Relaxed structures from a DFT study of AlMe2(OiPr) adsorbed on AlN(0001), with NH2 on three in four of the top Al atoms and NH3 on the rest

They can include metastable forms and reference structures, such as a clean host or a free molecule. Learned potentials proposed many of the starting structures, and made any amorphous part.

A slab (Al49C5H49N60O), relaxed in r2SCAN+rVV10 with the first 57 atoms held:
164
Lattice="10.7517 0 0 -5.3759 9.3113 0 0 0 36" pbc="T T F"
H 1.787 0.009 5
H -0.886 1.552 5
H 1.786 3.095 5
H 7.163 3.113 5
H 4.49 4.656 5
H 1.787 6.216 5
H 7.163 6.199 5
H -0.885 7.759 5
H 1.787 9.303 5
N 7.169 0.002 6.022
N 4.48 1.552 6.023
N 9.854 1.552 6.022
N 1.793 3.106 6.022
N 7.169 3.103 6.022
N -0.896 4.656 6.023
N 4.478 4.656 6.022
N -3.583 6.209 6.023
N 1.793 6.206 6.022
N -0.897 7.76 6.023
N 4.48 7.759 6.023
N -3.583 9.31 6.023
Al 3.621 0.063 6.587
Al 0.896 1.552 6.617
Al 6.199 1.552 6.587
Al 3.62 3.041 6.587
Al -1.755 3.167 6.587
Al 0.823 4.656 6.587
Al 6.272 4.656 6.617
Al -1.755 6.144 6.587
Al 3.62 6.271 6.587
Al 0.896 7.76 6.617
Al 6.199 7.759 6.587
Al 3.621 9.248 6.587
N 3.584 0 8.482
N 8.96 0 8.482
N 0.896 1.552 8.482
N 6.272 1.552 8.482
N -1.792 3.104 8.482
N 3.584 3.104 8.482
N 0.896 4.656 8.482
N 6.272 4.656 8.482
N -1.792 6.207 8.482
N 3.584 6.207 8.482
N -4.48 7.759 8.482
N 0.896 7.759 8.482
Al 1.792 0 9.07
Al 7.168 0 9.07
Al -0.896 1.552 9.07
Al 4.48 1.552 9.07
Al 1.792 3.104 9.07
Al 7.168 3.104 9.07
Al -0.896 4.656 9.07
Al 4.48 4.656 9.07
Al -3.584 6.207 9.07
Al 1.792 6.207 9.07
Al -0.896 7.759 9.07
Al 4.48 7.759 9.07
N 1.792 0.004 10.948
N 7.164 -0.001 10.949
N 4.483 4.651 10.949
N 1.793 6.212 10.948
N 7.161 6.205 10.948
N -0.89 7.76 10.95
N -0.889 1.55 10.952
N 4.48 1.551 10.959
N 1.786 3.101 10.951
N 7.169 3.108 10.95
N -0.896 4.656 10.954
N 4.48 7.758 10.959
Al 8.954 0.004 11.562
Al 0.9 1.55 11.584
Al 6.278 1.555 11.568
Al 3.577 3.106 11.566
Al 8.96 3.099 11.564
Al 0.901 4.66 11.564
Al 6.27 4.653 11.58
Al -1.797 6.211 11.553
Al 3.584 6.197 11.562
Al -4.474 7.764 11.561
Al 0.9 7.76 11.581
Al -1.794 9.306 11.559
N 8.95 -0.001 13.442
N -1.782 3.097 13.446
N 3.566 3.098 13.447
N 0.898 4.671 13.443
N -1.804 6.212 13.426
N 3.594 6.191 13.444
N -4.471 7.774 13.447
N -1.796 9.302 13.446
N 0.907 1.541 13.467
N 6.274 1.562 13.451
N 6.27 4.654 13.456
N 0.904 7.761 13.458
Al 4.471 1.546 13.981
Al -0.898 4.664 13.979
Al 4.477 7.758 13.964
Al 1.812 0.005 14.078
Al 7.16 0.006 14.09
Al 9.858 1.54 14.074
Al 1.77 3.11 14.084
Al 7.178 3.113 14.088
Al 4.484 4.633 14.081
Al 1.804 6.217 14.08
Al 7.163 6.205 14.059
Al -0.89 7.747 14.061
N 7.045 0.052 15.934
N 9.943 1.394 15.906
N 4.565 1.561 15.896
N 1.572 3.189 15.904
N 7.352 3.197 15.925
N 4.522 4.434 15.917
N -0.943 4.76 15.906
N 7.017 6.215 15.916
N 1.928 6.341 15.926
N -0.82 7.633 15.897
N 4.438 7.677 15.898
N -3.71 9.19 16.016
H 0.742 0.369 16.06
H 4.826 2.534 16.122
H -3.963 8.194 16.05
H 5.338 0.933 16.166
H -1.853 4.4 16.218
H 6.98 5.244 16.219
H -0.839 5.764 16.172
H 5.22 7.085 16.223
H 3.523 7.262 16.153
H -0.048 8.193 16.25
H 8.082 2.642 16.349
H 1.694 4.118 16.285
H -0.191 4.183 16.292
H 4.518 8.598 16.324
H 7.268 0.9 16.433
H -0.241 2.066 16.41
H 3.68 4.097 16.367
H 2.515 5.692 16.431
H -1.615 7.931 16.445
H 9.178 1.076 16.48
H 3.767 1.374 16.513
H 6.562 3.259 16.55
H 5.007 5.06 16.544
H 1.095 6.525 16.471
H -2.973 6.601 16.46
H 1.955 8.558 16.475
H 1.945 2.548 16.601
Al 1.974 0.006 17.987
O 2.744 1.591 18.061
H 5.037 2.96 18.478
H 10.275 0.783 18.581
H 2.86 4.219 18.619
H -2.494 6.887 18.572
H -1.152 8.026 18.574
H 5.025 8.338 18.703
C -2.223 7.929 18.772
C -5.18 9.276 18.856
H 5.153 1.307 19.118
C 3.184 2.189 19.267
C 4.704 2.289 19.276
H 1.446 3.465 19.377
C 2.532 3.554 19.424
H 0.34 0.039 19.941
H -2.346 8.052 19.857
H 2.878 1.563 20.122
H 5.067 2.688 20.226
H 2.804 4.018 20.375

A slab (Al49C5H49N60O), relaxed in r2SCAN+rVV10 with the first 57 atoms held:
164
Lattice="10.7517 0 0 -5.3759 9.3113 0 0 0 36" pbc="T T F"
H 1.787 0.009 5
H -0.886 1.552 5
H 1.786 3.095 5
H 7.163 3.113 5
H 4.49 4.656 5
H 1.787 6.216 5
H 7.163 6.199 5
H -0.885 7.759 5
H 1.787 9.303 5
N 7.169 0.002 6.022
N 4.48 1.552 6.023
N 9.854 1.552 6.022
N 1.793 3.106 6.022
N 7.169 3.103 6.022
N -0.896 4.656 6.023
N 4.478 4.656 6.022
N -3.583 6.209 6.023
N 1.793 6.206 6.022
N -0.897 7.76 6.023
N 4.48 7.759 6.023
N -3.583 9.31 6.023
Al 3.621 0.063 6.587
Al 0.896 1.552 6.617
Al 6.199 1.552 6.587
Al 3.62 3.041 6.587
Al -1.755 3.167 6.587
Al 0.823 4.656 6.587
Al 6.272 4.656 6.617
Al -1.755 6.144 6.587
Al 3.62 6.271 6.587
Al 0.896 7.76 6.617
Al 6.199 7.759 6.587
Al 3.621 9.248 6.587
N 3.584 0 8.482
N 8.96 0 8.482
N 0.896 1.552 8.482
N 6.272 1.552 8.482
N -1.792 3.104 8.482
N 3.584 3.104 8.482
N 0.896 4.656 8.482
N 6.272 4.656 8.482
N -1.792 6.207 8.482
N 3.584 6.207 8.482
N -4.48 7.759 8.482
N 0.896 7.759 8.482
Al 1.792 0 9.07
Al 7.168 0 9.07
Al -0.896 1.552 9.07
Al 4.48 1.552 9.07
Al 1.792 3.104 9.07
Al 7.168 3.104 9.07
Al -0.896 4.656 9.07
Al 4.48 4.656 9.07
Al -3.584 6.207 9.07
Al 1.792 6.207 9.07
Al -0.896 7.759 9.07
Al 4.48 7.759 9.07
N 1.79 0.006 10.948
N -0.891 1.553 10.95
N 1.792 6.212 10.95
N 7.162 6.203 10.945
N -0.89 7.758 10.945
N 7.162 -0.001 10.952
N 4.482 1.552 10.96
N 1.79 3.101 10.95
N 7.166 3.107 10.951
N -0.895 4.653 10.959
N 4.483 4.653 10.955
N 4.478 7.76 10.953
Al 8.955 0.006 11.56
Al 0.896 1.554 11.586
Al 6.277 1.555 11.573
Al 3.579 3.104 11.568
Al 8.956 3.097 11.563
Al 0.905 4.657 11.563
Al 6.273 4.654 11.579
Al -1.798 6.213 11.551
Al 3.583 6.205 11.563
Al -4.476 7.762 11.555
Al 0.896 7.758 11.584
Al -1.793 9.304 11.558
N 8.953 0.005 13.434
N 8.952 3.099 13.45
N 0.903 4.662 13.445
N -1.805 6.211 13.424
N 3.591 6.206 13.447
N -4.475 7.761 13.43
N -1.79 9.298 13.434
N 0.897 1.555 13.464
N 6.279 1.568 13.465
N 3.575 3.098 13.455
N 6.274 4.651 13.462
N 0.896 7.755 13.461
Al 4.473 1.541 13.99
Al -0.9 4.66 13.953
Al 4.483 7.77 13.976
Al 1.794 0 14.066
Al 7.168 0 14.085
Al 9.853 1.541 14.095
Al 1.779 3.106 14.095
Al 7.183 3.118 14.084
Al 4.477 4.649 14.061
Al 1.801 6.213 14.085
Al 7.162 6.209 14.062
Al -0.896 7.745 14.07
N 1.873 0.053 15.925
N 4.412 1.365 15.923
N 9.918 1.44 15.922
N 1.66 3.136 15.939
N 4.516 4.491 15.896
N -0.896 4.7 15.87
N 7.064 6.207 15.915
N 1.935 6.277 15.928
N -0.874 7.583 15.925
N 4.545 7.828 15.91
N 1.653 9.244 15.914
N 7.016 3.04 16.024
H 6.848 2.033 16.104
H 6.055 3.456 16.055
H 5.211 0.768 16.201
H 3.508 0.882 16.152
H -0.083 4.175 16.208
H -0.849 5.703 16.159
H 5.384 7.318 16.229
H 1.785 8.269 16.184
H 4.606 8.832 16.174
H 1.039 0.518 16.28
H -0.154 2.084 16.315
H 3.723 4.044 16.336
H -1.72 4.288 16.299
H 6.853 5.313 16.335
H 3.691 7.424 16.301
H -0.06 8.055 16.309
H 4.466 2.239 16.438
H 2.659 5.713 16.351
H -2.863 6.523 16.411
H -1.651 8.006 16.417
H -3.526 8.452 16.367
H 1.915 2.341 16.51
H 1.847 3.985 16.451
H 4.885 5.181 16.535
H 1.14 6.316 16.55
H 7.504 0.455 16.648
H 9.134 1.436 16.564
Al 7.353 3.167 18.015
O 7.958 1.526 18.182
H -2.276 5.55 18.401
H 4.782 2.75 18.524
H -1.05 4.289 18.528
H 2.863 8.203 18.554
H 10.315 0.361 18.675
C -2.109 4.509 18.693
H 5.197 4.442 18.786
C 5.581 3.419 18.862
H 1.34 8.778 19.251
C 8.346 0.88 19.378
C 2.424 8.771 19.381
C 9.862 0.896 19.515
H -0.516 1.922 19.506
H -2.255 4.484 19.781
H 5.69 3.226 19.937
H 7.914 1.413 20.242
H 2.663 8.255 20.313
H 10.182 0.418 20.443

A slab (Al49C5H49N60O), relaxed in r2SCAN+rVV10 with the first 57 atoms held:
164
Lattice="10.7517 0 0 -5.3759 9.3113 0 0 0 36" pbc="T T F"
H 1.787 0.009 5
H -0.886 1.552 5
H 1.786 3.095 5
H 7.163 3.113 5
H 4.49 4.656 5
H 1.787 6.216 5
H 7.163 6.199 5
H -0.885 7.759 5
H 1.787 9.303 5
N 7.169 0.002 6.022
N 4.48 1.552 6.023
N 9.854 1.552 6.022
N 1.793 3.106 6.022
N 7.169 3.103 6.022
N -0.896 4.656 6.023
N 4.478 4.656 6.022
N -3.583 6.209 6.023
N 1.793 6.206 6.022
N -0.897 7.76 6.023
N 4.48 7.759 6.023
N -3.583 9.31 6.023
Al 3.621 0.063 6.587
Al 0.896 1.552 6.617
Al 6.199 1.552 6.587
Al 3.62 3.041 6.587
Al -1.755 3.167 6.587
Al 0.823 4.656 6.587
Al 6.272 4.656 6.617
Al -1.755 6.144 6.587
Al 3.62 6.271 6.587
Al 0.896 7.76 6.617
Al 6.199 7.759 6.587
Al 3.621 9.248 6.587
N 3.584 0 8.482
N 8.96 0 8.482
N 0.896 1.552 8.482
N 6.272 1.552 8.482
N -1.792 3.104 8.482
N 3.584 3.104 8.482
N 0.896 4.656 8.482
N 6.272 4.656 8.482
N -1.792 6.207 8.482
N 3.584 6.207 8.482
N -4.48 7.759 8.482
N 0.896 7.759 8.482
Al 1.792 0 9.07
Al 7.168 0 9.07
Al -0.896 1.552 9.07
Al 4.48 1.552 9.07
Al 1.792 3.104 9.07
Al 7.168 3.104 9.07
Al -0.896 4.656 9.07
Al 4.48 4.656 9.07
Al -3.584 6.207 9.07
Al 1.792 6.207 9.07
Al -0.896 7.759 9.07
Al 4.48 7.759 9.07
N 1.791 0.006 10.946
N 7.164 6.202 10.945
N -0.889 7.757 10.946
N -0.891 1.554 10.95
N 4.482 1.552 10.959
N 1.791 3.102 10.951
N 7.165 3.106 10.951
N -0.895 4.652 10.959
N 4.483 4.654 10.954
N 1.791 6.212 10.951
N 4.479 7.76 10.952
N 1.786 9.31 10.951
Al 8.955 0.005 11.558
Al 0.898 1.554 11.584
Al 6.277 1.554 11.573
Al 3.579 3.104 11.568
Al 8.955 3.097 11.564
Al 0.904 4.657 11.567
Al 6.273 4.654 11.579
Al -1.796 6.212 11.553
Al 3.582 6.205 11.562
Al -4.475 7.761 11.552
Al 0.897 7.759 11.586
Al -1.792 9.303 11.558
N 8.953 0.004 13.43
N -1.801 6.208 13.428
N 3.589 6.207 13.445
N -4.474 7.76 13.426
N -1.788 9.295 13.433
N 0.901 1.555 13.46
N 6.278 1.564 13.464
N 3.577 3.099 13.455
N 8.949 3.098 13.452
N 0.9 4.662 13.453
N 6.274 4.651 13.461
N 0.898 7.758 13.465
Al 4.472 1.541 13.989
Al -0.902 4.655 13.965
Al 4.484 7.77 13.972
Al 7.173 0.001 14.09
Al 9.855 1.539 14.086
Al 1.781 3.105 14.095
Al 7.177 3.115 14.084
Al 4.477 4.653 14.06
Al 1.801 6.215 14.089
Al 7.163 6.209 14.06
Al -0.893 7.744 14.072
Al -3.581 9.31 14.063
N 1.881 0.046 15.921
N -0.8 1.441 15.906
N 4.398 1.362 15.919
N 1.672 3.145 15.94
N 4.514 4.505 15.898
N -0.92 4.677 15.893
N 7.064 6.205 15.909
N 1.93 6.287 15.931
N -0.86 7.58 15.927
N 4.549 7.836 15.903
N 1.68 9.273 15.93
N 6.977 3.028 16.019
H 6.018 3.452 16.028
H 3.496 0.867 16.139
H 6.804 2.02 16.083
H 5.198 0.773 16.208
H -0.113 4.146 16.239
H -0.87 5.679 16.181
H 5.386 7.324 16.223
H 1.794 8.3 16.215
H 4.616 8.844 16.159
H 1.052 0.513 16.282
H -0.083 2.072 16.254
H 3.718 4.058 16.332
H -1.758 4.263 16.295
H 6.86 5.311 16.332
H 3.695 7.441 16.3
H -0.051 8.053 16.317
H 1.833 4.01 16.434
H 2.652 5.731 16.367
H -2.879 6.532 16.423
H -1.639 7.992 16.425
H -3.518 8.445 16.362
H 4.438 2.225 16.452
H 1.945 2.369 16.528
H 4.878 5.204 16.529
H 1.128 6.332 16.544
H 7.604 0.48 16.612
H 9.196 1.505 16.583
Al 7.216 3.132 18.022
O 8.187 1.678 18.172
H -1.679 5.042 18.409
H 4.968 1.898 18.624
H 4.683 3.641 18.594
H 3.624 8.477 18.553
H -0.026 1.021 18.705
C -2.68 4.763 18.746
H 7.443 5.656 18.673
C 5.426 2.871 18.833
H 2.005 8.721 19.233
C 8.681 1.128 19.376
C 3.065 8.937 19.374
C -0.593 1.462 19.53
H -0.445 2.544 19.509
H -2.585 4.561 19.822
H 5.544 2.91 19.923
H 8.136 1.56 20.232
H 3.395 8.479 20.309
H -0.193 1.077 20.471

A slab (Al49C5H49N60O), relaxed in r2SCAN+rVV10 with the first 57 atoms held:
164
Lattice="10.7517 0 0 -5.3759 9.3113 0 0 0 36" pbc="T T F"
H 1.787 0.009 5
H -0.886 1.552 5
H 1.786 3.095 5
H 7.163 3.113 5
H 4.49 4.656 5
H 1.787 6.216 5
H 7.163 6.199 5
H -0.885 7.759 5
H 1.787 9.303 5
N 7.169 0.002 6.022
N 4.48 1.552 6.023
N 9.854 1.552 6.022
N 1.793 3.106 6.022
N 7.169 3.103 6.022
N -0.896 4.656 6.023
N 4.478 4.656 6.022
N -3.583 6.209 6.023
N 1.793 6.206 6.022
N -0.897 7.76 6.023
N 4.48 7.759 6.023
N -3.583 9.31 6.023
Al 3.621 0.063 6.587
Al 0.896 1.552 6.617
Al 6.199 1.552 6.587
Al 3.62 3.041 6.587
Al -1.755 3.167 6.587
Al 0.823 4.656 6.587
Al 6.272 4.656 6.617
Al -1.755 6.144 6.587
Al 3.62 6.271 6.587
Al 0.896 7.76 6.617
Al 6.199 7.759 6.587
Al 3.621 9.248 6.587
N 3.584 0 8.482
N 8.96 0 8.482
N 0.896 1.552 8.482
N 6.272 1.552 8.482
N -1.792 3.104 8.482
N 3.584 3.104 8.482
N 0.896 4.656 8.482
N 6.272 4.656 8.482
N -1.792 6.207 8.482
N 3.584 6.207 8.482
N -4.48 7.759 8.482
N 0.896 7.759 8.482
Al 1.792 0 9.07
Al 7.168 0 9.07
Al -0.896 1.552 9.07
Al 4.48 1.552 9.07
Al 1.792 3.104 9.07
Al 7.168 3.104 9.07
Al -0.896 4.656 9.07
Al 4.48 4.656 9.07
Al -3.584 6.207 9.07
Al 1.792 6.207 9.07
Al -0.896 7.759 9.07
Al 4.48 7.759 9.07
N 1.788 0.005 10.944
N 4.487 4.655 10.948
N 1.793 6.207 10.95
N 1.791 9.309 10.945
N -0.895 1.553 10.955
N 4.48 1.557 10.951
N 1.784 3.104 10.952
N 7.174 3.11 10.955
N -0.895 4.653 10.957
N 7.167 6.2 10.951
N -0.894 7.754 10.953
N 4.48 7.759 10.956
Al 3.579 0.002 11.539
Al 8.958 0.004 11.567
Al 0.893 1.553 11.58
Al 6.28 1.556 11.554
Al -1.786 3.104 11.59
Al 3.576 3.113 11.556
Al 0.893 4.659 11.58
Al 6.272 4.653 11.59
Al -1.796 6.196 11.565
Al 3.585 6.2 11.563
Al -4.473 7.757 11.557
Al 0.904 7.757 11.562
N 3.585 0.001 13.416
N 6.274 1.555 13.43
N 3.568 3.108 13.434
N 3.592 6.198 13.443
N -4.468 7.759 13.433
N 0.897 7.759 13.437
N 0.898 1.547 13.457
N -1.774 3.107 13.479
N 0.893 4.673 13.467
N 6.27 4.652 13.47
N -1.795 6.204 13.457
N 3.574 9.306 13.45
Al 4.479 1.562 13.949
Al -0.896 7.755 13.961
Al 4.487 7.753 13.979
Al 1.793 0 14.055
Al 7.156 0.004 14.07
Al 9.863 1.536 14.101
Al 1.775 3.107 14.074
Al 7.177 3.099 14.086
Al 4.479 4.643 14.083
Al -0.888 4.677 14.093
Al 1.805 6.224 14.074
Al 7.161 6.206 14.094
N 1.901 0.033 15.922
N 6.956 0.024 15.914
N 9.869 1.299 15.937
N 4.425 1.607 15.888
N 1.627 3.113 15.9
N 7.188 3.122 15.916
N 4.477 4.475 15.927
N 7.038 6.201 15.942
N 1.908 6.402 15.907
N 4.569 7.724 15.907
N -0.902 7.962 15.864
H -0.264 3.753 16.042
N -0.927 4.546 16.021
H -1.866 4.113 16.062
H -0.017 8.476 16.077
H -1.674 8.593 16.102
H 3.543 1.19 16.221
H 4.489 2.604 16.157
H 7.031 5.227 16.241
H 5.398 7.157 16.185
H 4.681 8.702 16.216
H 1.095 0.549 16.27
H 5.219 1.105 16.287
H 3.699 7.334 16.279
H 7.122 0.899 16.393
H 8.991 1.056 16.374
H 6.362 3.395 16.43
H 1.627 3.96 16.449
H 3.599 4.256 16.38
H 2.511 5.735 16.368
H -3.586 8.432 16.354
H 1.972 8.559 16.435
H -0.394 1.943 16.542
H 1.872 2.346 16.507
H 7.842 2.681 16.542
H 5.001 5.114 16.512
H 1.067 6.444 16.468
H -2.998 6.602 16.54
H -0.998 7.216 16.578
Al -0.846 4.856 17.976
O -1.428 6.518 18.075
H 1.773 5.294 18.396
H -1.523 9.207 18.425
H 8.866 2.525 18.622
H 7.604 3.758 18.625
H 1.326 3.623 18.745
C 8.662 3.581 18.844
C 0.964 4.657 18.766
H -3.612 7.857 18.843
H 0.068 8.543 18.862
C -0.979 8.615 19.168
C -1.6 7.231 19.288
C -3.08 7.309 19.627
H -3.508 6.307 19.695
H 0.862 4.903 19.831
H -1.981 3.671 19.932
H -1.083 6.696 20.101
H -1.024 9.149 20.119
H -3.243 7.824 20.576

The free adsorbate (AlC5H13O), relaxed in r2SCAN+rVV10:
20
AlC5H13O
Al -0.88 -1.147 -0.232
C 0.154 -2.448 0.787
H 0.228 -2.165 1.841
H 1.182 -2.519 0.419
H -0.276 -3.451 0.749
C -2.515 -1.531 -1.204
H -2.352 -2.287 -1.978
H -2.923 -0.643 -1.689
H -3.289 -1.935 -0.545
C 0.356 2.277 1.101
C 0.808 1.078 0.287
C 1.773 1.476 -0.817
O -0.328 0.458 -0.289
H 1.207 2.779 1.566
H -0.336 1.969 1.887
H -0.159 2.99 0.453
H 1.319 0.369 0.959
H 2.091 0.6 -1.385
H 1.282 2.169 -1.504
H 2.66 1.961 -0.406
